Relaxed structures from a DFT study of MeOH adsorbed on Ru(0001), with a full layer of H in fcc hollows

They can include metastable forms and reference structures, such as a clean host or a free molecule. Learned potentials proposed many of the starting structures, and made any amorphous part.

A slab (CH20ORu64), relaxed in r2SCAN+rVV10 with the first 32 atoms held:
86
Lattice="10.788 0 0 -5.394 9.3427 0 0 0 24" pbc="T T F"
Ru 0 1.557 5
Ru 2.697 1.557 5
Ru 5.394 1.557 5
Ru 8.091 1.557 5
Ru -1.349 3.893 5
Ru 1.349 3.893 5
Ru 4.045 3.893 5
Ru 6.743 3.893 5
Ru -2.697 6.229 5
Ru 0 6.229 5
Ru 2.697 6.229 5
Ru 5.394 6.229 5
Ru -4.045 8.564 5
Ru -1.349 8.564 5
Ru 1.349 8.564 5
Ru 4.045 8.564 5
Ru 1.349 0.779 7.126
Ru 4.045 0.779 7.126
Ru 6.743 0.779 7.126
Ru 9.44 0.779 7.126
Ru 0 3.114 7.126
Ru 2.697 3.114 7.126
Ru 5.394 3.114 7.126
Ru 8.091 3.114 7.126
Ru -1.349 5.45 7.126
Ru 1.349 5.45 7.126
Ru 4.045 5.45 7.126
Ru 6.743 5.45 7.126
Ru -2.697 7.786 7.126
Ru 0 7.786 7.126
Ru 2.697 7.786 7.126
Ru 5.394 7.786 7.126
Ru 0.006 1.555 9.234
Ru 2.703 1.554 9.228
Ru 5.399 1.554 9.236
Ru 8.095 1.554 9.228
Ru -1.343 3.889 9.232
Ru 1.354 3.889 9.231
Ru 4.052 3.89 9.229
Ru 6.746 3.889 9.227
Ru -2.692 6.226 9.233
Ru 0.005 6.226 9.231
Ru 2.702 6.225 9.233
Ru 5.399 6.229 9.24
Ru -4.043 8.561 9.239
Ru -1.344 8.563 9.227
Ru 1.354 8.562 9.229
Ru 4.052 8.56 9.239
Ru 1.356 0.776 11.34
Ru 4.053 0.774 11.335
Ru 6.753 0.773 11.337
Ru 9.444 0.775 11.337
Ru 0.008 3.112 11.336
Ru 2.705 3.11 11.334
Ru 5.402 3.111 11.336
Ru 8.097 3.109 11.334
Ru -1.34 5.445 11.336
Ru 1.355 5.445 11.336
Ru 4.051 5.445 11.339
Ru 6.751 5.443 11.335
Ru -2.686 7.782 11.338
Ru 0.007 7.783 11.334
Ru 2.704 7.782 11.339
Ru 5.399 7.781 11.35
H 0.01 0.069 12.359
H -1.343 2.335 12.37
H 1.361 2.329 12.373
H 4.058 2.33 12.372
H 6.752 2.33 12.373
H -2.685 4.661 12.372
H 0.009 4.667 12.374
H 2.708 4.663 12.373
H 5.401 4.676 12.372
H -3.976 6.969 12.351
H -1.338 7.003 12.373
H 1.354 7.003 12.37
H 4.002 6.968 12.365
H -2.702 9.328 12.38
H 0.012 9.339 12.372
H 2.716 9.33 12.379
O 5.488 7.847 14.363
H -4.429 8.257 14.375
H 6.333 5.937 14.536
H 4.604 6.101 14.888
C 5.576 6.578 15.004
H 5.798 6.685 16.069

A slab (CH20ORu64), relaxed in r2SCAN+rVV10 with the first 32 atoms held:
86
Lattice="10.788 0 0 -5.394 9.3427 0 0 0 24" pbc="T T F"
Ru 0 1.557 5
Ru 2.697 1.557 5
Ru 5.394 1.557 5
Ru 8.091 1.557 5
Ru -1.349 3.893 5
Ru 1.349 3.893 5
Ru 4.045 3.893 5
Ru 6.743 3.893 5
Ru -2.697 6.229 5
Ru 0 6.229 5
Ru 2.697 6.229 5
Ru 5.394 6.229 5
Ru -4.045 8.564 5
Ru -1.349 8.564 5
Ru 1.349 8.564 5
Ru 4.045 8.564 5
Ru 1.349 0.779 7.126
Ru 4.045 0.779 7.126
Ru 6.743 0.779 7.126
Ru 9.44 0.779 7.126
Ru 0 3.114 7.126
Ru 2.697 3.114 7.126
Ru 5.394 3.114 7.126
Ru 8.091 3.114 7.126
Ru -1.349 5.45 7.126
Ru 1.349 5.45 7.126
Ru 4.045 5.45 7.126
Ru 6.743 5.45 7.126
Ru -2.697 7.786 7.126
Ru 0 7.786 7.126
Ru 2.697 7.786 7.126
Ru 5.394 7.786 7.126
Ru 0.006 1.554 9.228
Ru 2.702 1.554 9.237
Ru 5.398 1.554 9.229
Ru 8.097 1.555 9.234
Ru -1.343 3.89 9.232
Ru 1.355 3.89 9.228
Ru 4.049 3.89 9.229
Ru 6.747 3.89 9.232
Ru -2.692 6.226 9.231
Ru 0.005 6.225 9.233
Ru 2.702 6.228 9.238
Ru 5.399 6.225 9.232
Ru -4.041 8.563 9.229
Ru -1.343 8.562 9.228
Ru 1.355 8.561 9.239
Ru 4.049 8.561 9.237
Ru 1.355 0.774 11.336
Ru 4.056 0.773 11.337
Ru 6.75 0.775 11.338
Ru 9.446 0.776 11.338
Ru 0.008 3.11 11.335
Ru 2.704 3.11 11.336
Ru 5.401 3.109 11.334
Ru 8.099 3.111 11.336
Ru -1.341 5.445 11.337
Ru 1.355 5.444 11.337
Ru 4.054 5.443 11.338
Ru 6.751 5.445 11.335
Ru -2.689 7.783 11.334
Ru 0.006 7.783 11.338
Ru 2.703 7.784 11.347
Ru 5.403 7.782 11.338
H 8.101 0.056 12.362
H -1.336 2.332 12.372
H 1.36 2.329 12.372
H 4.055 2.328 12.372
H 6.75 2.333 12.371
H -2.687 4.667 12.374
H 0.01 4.663 12.374
H 2.71 4.675 12.373
H 5.404 4.662 12.372
H -4.034 7.004 12.372
H -1.341 7.002 12.372
H 1.31 6.977 12.353
H 4.106 6.97 12.359
H -2.686 9.338 12.371
H 0.019 9.329 12.379
H 5.392 9.325 12.379
O 2.735 7.87 14.438
H 3.675 7.665 14.476
H 2.2 5.851 14.59
H 0.959 7.057 14.977
C 2.018 6.817 15.074
H 2.272 6.745 16.136

A slab (CH20ORu64), relaxed in r2SCAN+rVV10 with the first 32 atoms held:
86
Lattice="10.788 0 0 -5.394 9.3427 0 0 0 24" pbc="T T F"
Ru 0 1.557 5
Ru 2.697 1.557 5
Ru 5.394 1.557 5
Ru 8.091 1.557 5
Ru -1.349 3.893 5
Ru 1.349 3.893 5
Ru 4.045 3.893 5
Ru 6.743 3.893 5
Ru -2.697 6.229 5
Ru 0 6.229 5
Ru 2.697 6.229 5
Ru 5.394 6.229 5
Ru -4.045 8.564 5
Ru -1.349 8.564 5
Ru 1.349 8.564 5
Ru 4.045 8.564 5
Ru 1.349 0.779 7.126
Ru 4.045 0.779 7.126
Ru 6.743 0.779 7.126
Ru 9.44 0.779 7.126
Ru 0 3.114 7.126
Ru 2.697 3.114 7.126
Ru 5.394 3.114 7.126
Ru 8.091 3.114 7.126
Ru -1.349 5.45 7.126
Ru 1.349 5.45 7.126
Ru 4.045 5.45 7.126
Ru 6.743 5.45 7.126
Ru -2.697 7.786 7.126
Ru 0 7.786 7.126
Ru 2.697 7.786 7.126
Ru 5.394 7.786 7.126
Ru 0.007 1.553 9.239
Ru 2.7 1.553 9.24
Ru 5.399 1.556 9.229
Ru 8.096 1.556 9.228
Ru -1.344 3.889 9.227
Ru 1.354 3.891 9.233
Ru 4.052 3.889 9.227
Ru 6.748 3.89 9.236
Ru -2.693 6.226 9.23
Ru 0.005 6.225 9.231
Ru 2.702 6.226 9.232
Ru 5.4 6.225 9.228
Ru -4.04 8.564 9.24
Ru -1.343 8.562 9.233
Ru 1.354 8.562 9.231
Ru 4.05 8.561 9.233
Ru 4.054 0.772 11.338
Ru 6.75 0.776 11.334
Ru 9.447 0.774 11.34
Ru 0.006 3.112 11.339
Ru 2.707 3.114 11.336
Ru 5.401 3.11 11.336
Ru 8.1 3.11 11.335
Ru -1.343 5.446 11.334
Ru 1.356 5.448 11.336
Ru 4.054 5.446 11.334
Ru 6.75 5.448 11.336
Ru -2.689 7.781 11.338
Ru 0.008 7.781 11.336
Ru 2.703 7.78 11.336
Ru 5.401 7.778 11.337
Ru 1.358 0.772 11.35
H -1.325 2.323 12.382
H 4.047 2.323 12.372
H 6.752 2.332 12.372
H 1.358 2.4 12.351
H -2.689 4.665 12.371
H 0.008 4.665 12.372
H 2.711 4.669 12.372
H 5.405 4.665 12.372
H -4.035 7.015 12.377
H -1.336 6.997 12.372
H 1.358 7.001 12.374
H 4.054 6.996 12.371
H -2.635 9.309 12.365
H 0.013 9.338 12.373
H 2.706 9.34 12.372
H 5.341 9.3 12.359
O 1.267 0.81 14.368
H 0.475 1.357 14.387
H 2.497 2.498 14.536
H 3.223 0.918 14.886
C 2.324 1.522 15.005
H 2.124 1.66 16.071

A slab (CH20ORu64), relaxed in rev-vdW-DF2 with the first 32 atoms held:
86
Lattice="10.8452 0 0 -5.4226 9.3922 0 0 0 24.1272" pbc="T T F"
Ru 0 1.565 5.027
Ru 2.711 1.565 5.027
Ru 5.423 1.565 5.027
Ru 8.134 1.565 5.027
Ru -1.356 3.914 5.027
Ru 1.356 3.914 5.027
Ru 4.066 3.914 5.027
Ru 6.779 3.914 5.027
Ru -2.711 6.262 5.027
Ru 0 6.262 5.027
Ru 2.711 6.262 5.027
Ru 5.423 6.262 5.027
Ru -4.066 8.609 5.027
Ru -1.356 8.609 5.027
Ru 1.356 8.609 5.027
Ru 4.066 8.609 5.027
Ru 1.356 0.783 7.164
Ru 4.066 0.783 7.164
Ru 6.779 0.783 7.164
Ru 9.49 0.783 7.164
Ru 0 3.131 7.164
Ru 2.711 3.131 7.164
Ru 5.423 3.131 7.164
Ru 8.134 3.131 7.164
Ru -1.356 5.479 7.164
Ru 1.356 5.479 7.164
Ru 4.066 5.479 7.164
Ru 6.779 5.479 7.164
Ru -2.711 7.827 7.164
Ru 0 7.827 7.164
Ru 2.711 7.827 7.164
Ru 5.423 7.827 7.164
Ru 0.007 1.562 9.285
Ru 2.715 1.561 9.286
Ru 5.427 1.563 9.279
Ru 8.139 1.563 9.277
Ru -1.351 3.91 9.277
Ru 1.361 3.911 9.281
Ru 4.073 3.91 9.277
Ru 6.784 3.91 9.283
Ru -2.707 6.259 9.278
Ru 0.005 6.258 9.28
Ru 2.717 6.259 9.28
Ru 5.429 6.258 9.277
Ru -4.062 8.609 9.286
Ru -1.351 8.607 9.281
Ru 1.361 8.607 9.28
Ru 4.072 8.607 9.281
Ru 1.365 0.779 11.404
Ru 4.074 0.778 11.397
Ru 6.784 0.78 11.393
Ru 9.494 0.779 11.397
Ru 0.008 3.128 11.398
Ru 2.72 3.128 11.395
Ru 5.428 3.126 11.396
Ru 8.141 3.127 11.394
Ru -1.35 5.475 11.394
Ru 1.363 5.476 11.395
Ru 4.074 5.474 11.394
Ru 6.785 5.476 11.395
Ru -2.703 7.824 11.397
Ru 0.007 7.823 11.395
Ru 2.717 7.822 11.395
Ru 5.429 7.82 11.394
H -1.337 2.337 12.446
H 4.068 2.338 12.444
H 6.787 2.344 12.439
H 1.367 2.394 12.43
H -2.704 4.691 12.44
H 0.007 4.69 12.44
H 2.724 4.694 12.439
H 5.432 4.691 12.44
H -4.057 7.048 12.44
H -1.347 7.037 12.44
H 1.365 7.04 12.441
H 4.076 7.036 12.44
H -2.668 9.366 12.437
H 0.012 9.387 12.44
H 2.721 9.389 12.44
H 5.389 9.362 12.422
H 0.364 1.251 14.524
O 1.25 0.852 14.568
H 5.878 8.293 14.643
H -3.275 8.519 15.173
C -4.28 8.961 15.191
H -4.614 9.046 16.238

A slab (CH20ORu64), relaxed in vdW-DF2 with the first 32 atoms held:
86
Lattice="11.1785 0 0 -5.5893 9.6809 0 0 0 24.8688" pbc="T T F"
Ru 0 1.613 5.181
Ru 2.795 1.613 5.181
Ru 5.589 1.613 5.181
Ru 8.384 1.613 5.181
Ru -1.398 4.034 5.181
Ru 1.398 4.034 5.181
Ru 4.191 4.034 5.181
Ru 6.987 4.034 5.181
Ru -2.795 6.455 5.181
Ru 0 6.455 5.181
Ru 2.795 6.455 5.181
Ru 5.589 6.455 5.181
Ru -4.191 8.874 5.181
Ru -1.398 8.874 5.181
Ru 1.398 8.874 5.181
Ru 4.191 8.874 5.181
Ru 1.398 0.807 7.384
Ru 4.191 0.807 7.384
Ru 6.987 0.807 7.384
Ru 9.782 0.807 7.384
Ru 0 3.227 7.384
Ru 2.795 3.227 7.384
Ru 5.589 3.227 7.384
Ru 8.384 3.227 7.384
Ru -1.398 5.647 7.384
Ru 1.398 5.647 7.384
Ru 4.191 5.647 7.384
Ru 6.987 5.647 7.384
Ru -2.795 8.068 7.384
Ru 0 8.068 7.384
Ru 2.795 8.068 7.384
Ru 5.589 8.068 7.384
Ru 0.007 1.61 9.57
Ru 2.799 1.61 9.571
Ru 5.594 1.611 9.564
Ru 8.39 1.611 9.563
Ru -1.393 4.03 9.563
Ru 1.403 4.031 9.567
Ru 4.198 4.03 9.563
Ru 6.992 4.03 9.569
Ru -2.79 6.451 9.563
Ru 0.005 6.45 9.565
Ru 2.8 6.451 9.566
Ru 5.596 6.45 9.562
Ru -4.186 8.873 9.57
Ru -1.392 8.871 9.566
Ru 1.403 8.872 9.566
Ru 4.197 8.871 9.566
Ru 4.199 0.803 11.747
Ru 6.992 0.804 11.745
Ru 9.786 0.804 11.748
Ru 0.007 3.224 11.749
Ru 2.803 3.224 11.747
Ru 5.593 3.222 11.747
Ru 8.392 3.223 11.746
Ru -1.392 5.644 11.745
Ru 1.404 5.645 11.746
Ru 4.199 5.643 11.745
Ru 6.993 5.645 11.746
Ru -2.787 8.064 11.747
Ru 0.007 8.064 11.746
Ru 2.8 8.063 11.746
Ru 5.595 8.061 11.745
Ru 1.406 0.804 11.751
H -1.382 2.411 12.776
H 4.192 2.413 12.773
H 6.993 2.418 12.768
H 1.403 2.459 12.759
H -2.79 4.837 12.768
H 0.004 4.837 12.768
H 2.803 4.84 12.768
H 5.597 4.837 12.768
H -4.186 7.266 12.77
H -1.391 7.256 12.769
H 1.404 7.258 12.77
H 4.199 7.255 12.769
H -2.758 9.658 12.76
H 0.009 9.677 12.768
H 2.801 9.679 12.769
H 5.559 9.656 12.754
O 1.364 0.837 15.074
H 0.481 1.23 15.165
H 6.181 8.552 15.195
H -3.26 8.767 15.502
C -4.248 9.192 15.671
H -4.44 9.247 16.746
